Relaxed crystal structures

SrZn11 (I41/amd), relaxed in r2SCAN+rVV10:
{"group": "I4_1/amd", "origin": 2, "cell": {"a": 10.538, "c": 6.768}, "sites": [["Sr", "4a", 0, 0.75, 0.125], ["Zn", "4b", 0, 0.25, 0.375], ["Zn", "8d", 0, 0, 0.5], ["Zn", "32i", 0.123, 0.0432, 0.1815]]}

SrScZn3 (R-3m), relaxed in r2SCAN+rVV10:
{"group": "R-3m", "cell": {"a": 4.372, "c": 42.152}, "sites": [["Sr", "6c", 0, 0, 0.1222], ["Sc", "6c", 0, 0, 0.038], ["Zn", "6c", 0, 0, 0.3332], ["Zn", "6c", 0, 0, 0.4028], ["Zn", "6c", 0, 0, 0.2638]]}

KSrSc2Zn8 (P6/mmm), relaxed in r2SCAN+rVV10:
{"group": "P6/mmm", "cell": {"a": 4.402, "c": 15.249}, "sites": [["Sr", "1a", 0, 0, 0], ["K", "1b", 0, 0, 0.5], ["Sc", "2e", 0, 0, 0.2419], ["Zn", "4h", "1/3", "2/3", 0.1508], ["Zn", "4h", "1/3", "2/3", 0.3285]]}

BaSrSc2Zn6 (R3m), relaxed in r2SCAN+rVV10:
{"group": "R3m", "cell": {"a": 4.391, "c": 43.181}, "sites": [["Sr", "3a", 0, 0, 0.1195], ["Ba", "3a", 0, 0, 0.8781], ["Sc", "3a", 0, 0, 0.0378], ["Sc", "3a", 0, 0, 0.9636], ["Zn", "3a", 0, 0, 0.334], ["Zn", "3a", 0, 0, 0.6673], ["Zn", "3a", 0, 0, 0.4017], ["Zn", "3a", 0, 0, 0.2669], ["Zn", "3a", 0, 0, 0.7349], ["Zn", "3a", 0, 0, 0.6003]]}

NaSrSc2Zn6 (R3m), relaxed in r2SCAN+rVV10:
{"group": "R3m", "cell": {"a": 4.355, "c": 40.292}, "sites": [["Sr", "3a", 0, 0, 0.1299], ["Na", "3a", 0, 0, 0.8797], ["Sc", "3a", 0, 0, 0.0415], ["Sc", "3a", 0, 0, 0.9623], ["Zn", "3a", 0, 0, 0.3356], ["Zn", "3a", 0, 0, 0.669], ["Zn", "3a", 0, 0, 0.4084], ["Zn", "3a", 0, 0, 0.2618], ["Zn", "3a", 0, 0, 0.742], ["Zn", "3a", 0, 0, 0.595]]}

LiSrSc2Zn6 (R3m), relaxed in r2SCAN+rVV10:
{"group": "R3m", "cell": {"a": 4.358, "c": 34.854}, "sites": [["Sr", "3a", 0, 0, 0.139], ["Li", "3a", 0, 0, 0.8689], ["Sc", "3a", 0, 0, 0.037], ["Sc", "3a", 0, 0, 0.9464], ["Zn", "3a", 0, 0, 0.3241], ["Zn", "3a", 0, 0, 0.6579], ["Zn", "3a", 0, 0, 0.4091], ["Zn", "3a", 0, 0, 0.238], ["Zn", "3a", 0, 0, 0.7435], ["Zn", "3a", 0, 0, 0.5663]]}

NaSrZr2Zn6 (R3m), relaxed in r2SCAN+rVV10:
{"group": "R3m", "cell": {"a": 4.347, "c": 40.594}, "sites": [["Sr", "3a", 0, 0, 0.1295], ["Na", "3a", 0, 0, 0.8804], ["Zr", "3a", 0, 0, 0.0417], ["Zr", "3a", 0, 0, 0.9619], ["Zn", "3a", 0, 0, 0.3355], ["Zn", "3a", 0, 0, 0.6689], ["Zn", "3a", 0, 0, 0.4071], ["Zn", "3a", 0, 0, 0.2634], ["Zn", "3a", 0, 0, 0.7407], ["Zn", "3a", 0, 0, 0.5966]]}

NaSr2Zr2Zn8 (R3m), relaxed in r2SCAN+rVV10:
{"group": "R3m", "cell": {"a": 4.359, "c": 53.577}, "sites": [["Sr", "3a", 0, 0, 0], ["Sr", "3a", 0, 0, 0.1377], ["Na", "3a", 0, 0, 0.8674], ["Zr", "3a", 0, 0, 0.0692], ["Zr", "3a", 0, 0, 0.9303], ["Zn", "3a", 0, 0, 0.3766], ["Zn", "3a", 0, 0, 0.2898], ["Zn", "3a", 0, 0, 0.4288], ["Zn", "3a", 0, 0, 0.2378], ["Zn", "3a", 0, 0, 0.71], ["Zn", "3a", 0, 0, 0.6232], ["Zn", "3a", 0, 0, 0.7624], ["Zn", "3a", 0, 0, 0.571]]}

NaSr2Zr2Zn8 (R3m), relaxed in PBEsol:
{"group": "R3m", "cell": {"a": 4.343, "c": 53.174}, "sites": [["Sr", "3a", 0, 0, 0], ["Sr", "3a", 0, 0, 0.1378], ["Na", "3a", 0, 0, 0.8671], ["Zr", "3a", 0, 0, 0.0694], ["Zr", "3a", 0, 0, 0.9302], ["Zn", "3a", 0, 0, 0.3767], ["Zn", "3a", 0, 0, 0.2899], ["Zn", "3a", 0, 0, 0.429], ["Zn", "3a", 0, 0, 0.2376], ["Zn", "3a", 0, 0, 0.71], ["Zn", "3a", 0, 0, 0.6232], ["Zn", "3a", 0, 0, 0.7626], ["Zn", "3a", 0, 0, 0.5709]]}

NaSr2Zr4Zn12 (R3m), relaxed in r2SCAN+rVV10:
{"group": "R3m", "cell": {"a": 4.356, "c": 71.955}, "sites": [["Sr", "3a", 0, 0, 0], ["Sr", "3a", 0, 0, 0.1445], ["Na", "3a", 0, 0, 0.8587], ["Zr", "3a", 0, 0, 0.0503], ["Zr", "3a", 0, 0, 0.0951], ["Zr", "3a", 0, 0, 0.9497], ["Zr", "3a", 0, 0, 0.9046], ["Zn", "3a", 0, 0, 0.3658], ["Zn", "3a", 0, 0, 0.4061], ["Zn", "3a", 0, 0, 0.4464], ["Zn", "3a", 0, 0, 0.301], ["Zn", "3a", 0, 0, 0.2607], ["Zn", "3a", 0, 0, 0.2201], ["Zn", "3a", 0, 0, 0.6991], ["Zn", "3a", 0, 0, 0.7394], ["Zn", "3a", 0, 0, 0.7798], ["Zn", "3a", 0, 0, 0.6343], ["Zn", "3a", 0, 0, 0.594], ["Zn", "3a", 0, 0, 0.5534]]}

NaSr2Hf4Zn12 (R3m), relaxed in r2SCAN+rVV10:
{"group": "R3m", "cell": {"a": 4.336, "c": 71.36}, "sites": [["Sr", "3a", 0, 0, 0], ["Sr", "3a", 0, 0, 0.1445], ["Na", "3a", 0, 0, 0.859], ["Hf", "3a", 0, 0, 0.0505], ["Hf", "3a", 0, 0, 0.0947], ["Hf", "3a", 0, 0, 0.9495], ["Hf", "3a", 0, 0, 0.9051], ["Zn", "3a", 0, 0, 0.366], ["Zn", "3a", 0, 0, 0.406], ["Zn", "3a", 0, 0, 0.4459], ["Zn", "3a", 0, 0, 0.3007], ["Zn", "3a", 0, 0, 0.2609], ["Zn", "3a", 0, 0, 0.2208], ["Zn", "3a", 0, 0, 0.6994], ["Zn", "3a", 0, 0, 0.7393], ["Zn", "3a", 0, 0, 0.7794], ["Zn", "3a", 0, 0, 0.6341], ["Zn", "3a", 0, 0, 0.5942], ["Zn", "3a", 0, 0, 0.554]]}

NaSr2Nb4Zn12 (R3m), relaxed in r2SCAN+rVV10:
{"group": "R3m", "cell": {"a": 4.283, "c": 69.803}, "sites": [["Sr", "3a", 0, 0, 0], ["Sr", "3a", 0, 0, 0.1446], ["Na", "3a", 0, 0, 0.8592], ["Nb", "3a", 0, 0, 0.0517], ["Nb", "3a", 0, 0, 0.0931], ["Nb", "3a", 0, 0, 0.9485], ["Nb", "3a", 0, 0, 0.9066], ["Zn", "3a", 0, 0, 0.3669], ["Zn", "3a", 0, 0, 0.4058], ["Zn", "3a", 0, 0, 0.4448], ["Zn", "3a", 0, 0, 0.2998], ["Zn", "3a", 0, 0, 0.2611], ["Zn", "3a", 0, 0, 0.2221], ["Zn", "3a", 0, 0, 0.7002], ["Zn", "3a", 0, 0, 0.7391], ["Zn", "3a", 0, 0, 0.7782], ["Zn", "3a", 0, 0, 0.6332], ["Zn", "3a", 0, 0, 0.5944], ["Zn", "3a", 0, 0, 0.5553]]}

NaSrScZrZn6 (R3m), relaxed in r2SCAN+rVV10:
{"group": "R3m", "cell": {"a": 4.341, "c": 40.6}, "sites": [["Sr", "3a", 0, 0, 0.1295], ["Na", "3a", 0, 0, 0.8789], ["Zr", "3a", 0, 0, 0.0407], ["Sc", "3a", 0, 0, 0.9616], ["Zn", "3a", 0, 0, 0.3351], ["Zn", "3a", 0, 0, 0.6685], ["Zn", "3a", 0, 0, 0.4069], ["Zn", "3a", 0, 0, 0.2612], ["Zn", "3a", 0, 0, 0.7406], ["Zn", "3a", 0, 0, 0.5943]]}

NaSr2Zr5Zn14 (R3m), relaxed in r2SCAN+rVV10:
{"group": "R3m", "cell": {"a": 4.346, "c": 81.501}, "sites": [["Sr", "3a", 0, 0, 0], ["Sr", "3a", 0, 0, 0.1278], ["Na", "3a", 0, 0, 0.8364], ["Zr", "3a", 0, 0, 0.0445], ["Zr", "3a", 0, 0, 0.0841], ["Zr", "3a", 0, 0, 0.9553], ["Zr", "3a", 0, 0, 0.9162], ["Zr", "3a", 0, 0, 0.8773], ["Zn", "3a", 0, 0, 0.3619], ["Zn", "3a", 0, 0, 0.3976], ["Zn", "3a", 0, 0, 0.4333], ["Zn", "3a", 0, 0, 0.3047], ["Zn", "3a", 0, 0, 0.2686], ["Zn", "3a", 0, 0, 0.2307], ["Zn", "3a", 0, 0, 0.1945], ["Zn", "3a", 0, 0, 0.6952], ["Zn", "3a", 0, 0, 0.7309], ["Zn", "3a", 0, 0, 0.7668], ["Zn", "3a", 0, 0, 0.638], ["Zn", "3a", 0, 0, 0.6021], ["Zn", "3a", 0, 0, 0.5641], ["Zn", "3a", 0, 0, 0.5277]]}
